Relaxed structures from a DFT study of a vacancy of Cl in free-standing monolayer BiOCl

They can include metastable forms and reference structures, such as a clean host or a free molecule. Learned potentials proposed many of the starting structures, and made any amorphous part.

A slab (Bi50Cl49O50, charge -2, net moment 1 μB), relaxed in rev-vdW-DF2:
149
Lattice="19.3842 0 0 0 19.3842 0 0 0 21" pbc="T T F"
Cl 7.841 0.02 7.729
Cl 15.47 0.018 7.745
Cl 19.323 0.021 7.743
Cl 3.859 3.941 7.744
Cl 3.858 7.797 7.744
Cl 3.857 15.423 7.729
Cl 3.878 19.382 7.744
Cl 11.641 0.009 7.779
Cl 7.808 3.906 7.759
Cl 11.646 3.891 7.769
Cl 15.503 3.894 7.77
Cl 19.373 3.889 7.765
Cl 15.515 7.748 7.765
Cl 7.765 7.775 7.767
Cl 11.645 7.76 7.758
Cl 19.367 7.761 7.771
Cl 3.869 11.622 7.78
Cl 7.758 11.625 7.765
Cl 11.643 11.621 7.757
Cl 15.504 11.618 7.758
Cl 19.371 11.617 7.77
Cl 7.786 15.477 7.781
Cl 11.639 15.504 7.765
Cl 15.49 15.5 7.766
Cl 19.355 15.458 7.76
Bi 1.931 1.947 9.142
Bi 5.812 1.9 9.235
Bi 9.67 1.935 9.205
Bi 13.557 1.936 9.197
Bi 17.43 1.909 9.188
Bi 1.972 5.833 9.191
Bi 5.799 5.779 9.218
Bi 9.681 5.816 9.19
Bi 13.559 5.816 9.19
Bi 17.445 5.819 9.191
Bi 1.943 9.704 9.198
Bi 5.813 9.696 9.192
Bi 9.688 9.697 9.185
Bi 13.567 9.696 9.185
Bi 17.446 9.703 9.19
Bi 1.944 13.592 9.205
Bi 5.812 13.599 9.207
Bi 9.683 13.58 9.192
Bi 13.566 13.575 9.186
Bi 17.448 13.58 9.19
Bi 1.981 17.45 9.231
Bi 13.565 17.45 9.192
Bi 9.664 17.451 9.207
Bi 17.479 17.461 9.215
Bi 5.754 17.51 9.259
O 1.901 0.026 10.414
O 5.927 0.016 10.415
O 17.378 0.013 10.425
O 3.852 1.974 10.416
O 3.865 5.891 10.423
O 3.862 17.336 10.413
O 9.679 -0.001 10.481
O 13.57 0.004 10.468
O 11.63 1.941 10.48
O 7.775 1.964 10.5
O 15.495 1.964 10.476
O 19.379 1.957 10.469
O 1.921 3.882 10.471
O 5.851 3.872 10.478
O 9.707 3.897 10.467
O 13.563 3.89 10.472
O 17.443 3.886 10.48
O 7.762 5.84 10.471
O 11.634 5.831 10.468
O 15.506 5.817 10.469
O 19.376 5.819 10.481
O 1.913 7.768 10.477
O 5.828 7.767 10.475
O 9.699 7.768 10.467
O 13.575 7.757 10.466
O 17.446 7.757 10.469
O 3.875 9.693 10.468
O 7.757 9.703 10.46
O 11.638 9.692 10.459
O 15.506 9.687 10.466
O 19.372 9.7 10.473
O 1.937 11.633 10.48
O 5.812 11.633 10.473
O 9.703 11.626 10.467
O 13.572 11.625 10.459
O 17.431 11.629 10.468
O 3.879 13.584 10.481
O 7.765 13.554 10.469
O 11.638 13.561 10.467
O 15.496 13.565 10.467
O 19.366 13.555 10.467
O 1.914 15.488 10.499
O 5.843 15.495 10.505
O 9.709 15.498 10.469
O 13.561 15.506 10.46
O 17.423 15.502 10.47
O 0.006 17.414 10.479
O 7.769 17.42 10.505
O 15.497 17.436 10.473
O 11.63 17.45 10.473
Bi 15.487 3.883 11.746
Bi 19.362 3.899 11.711
Bi 3.889 7.74 11.734
Bi 7.751 7.76 11.749
Bi 11.624 7.758 11.742
Bi 15.501 7.761 11.744
Bi 19.38 7.776 11.747
Bi 7.751 11.638 11.745
Bi 11.629 11.634 11.741
Bi 15.505 11.638 11.743
Bi 11.625 15.512 11.745
Bi 15.502 15.512 11.748
Bi 15.52 19.375 11.734
Bi 11.607 0.001 11.752
Bi 0.1 0.08 11.826
Bi 3.787 3.766 11.839
Bi 7.733 3.886 11.76
Bi 11.611 3.879 11.753
Bi 0 11.651 11.753
Bi 3.878 11.655 11.751
Bi 7.746 15.517 11.783
Bi 19.377 15.528 11.76
Bi 3.889 15.591 11.751
Bi 7.672 19.374 11.752
Bi 3.29 0.587 12.247
Cl 17.473 1.925 13.191
Cl 9.752 1.968 13.178
Cl 13.572 1.961 13.173
Cl 1.954 5.786 13.191
Cl 13.581 5.829 13.175
Cl 17.456 5.805 13.179
Cl 5.855 5.889 13.178
Cl 9.729 5.854 13.18
Cl 1.916 9.691 13.174
Cl 5.827 9.702 13.169
Cl 9.715 9.7 13.174
Cl 13.58 9.683 13.172
Cl 17.433 9.682 13.176
Cl 1.909 13.513 13.178
Cl 5.842 13.522 13.182
Cl 9.729 13.535 13.18
Cl 17.409 13.536 13.18
Cl 13.565 13.55 13.174
Cl 5.923 17.339 13.188
Cl 9.742 17.42 13.182
Cl 13.562 17.438 13.169
Cl 17.38 17.413 13.178
Cl 5.946 2.077 13.271
Cl 1.802 17.316 13.271
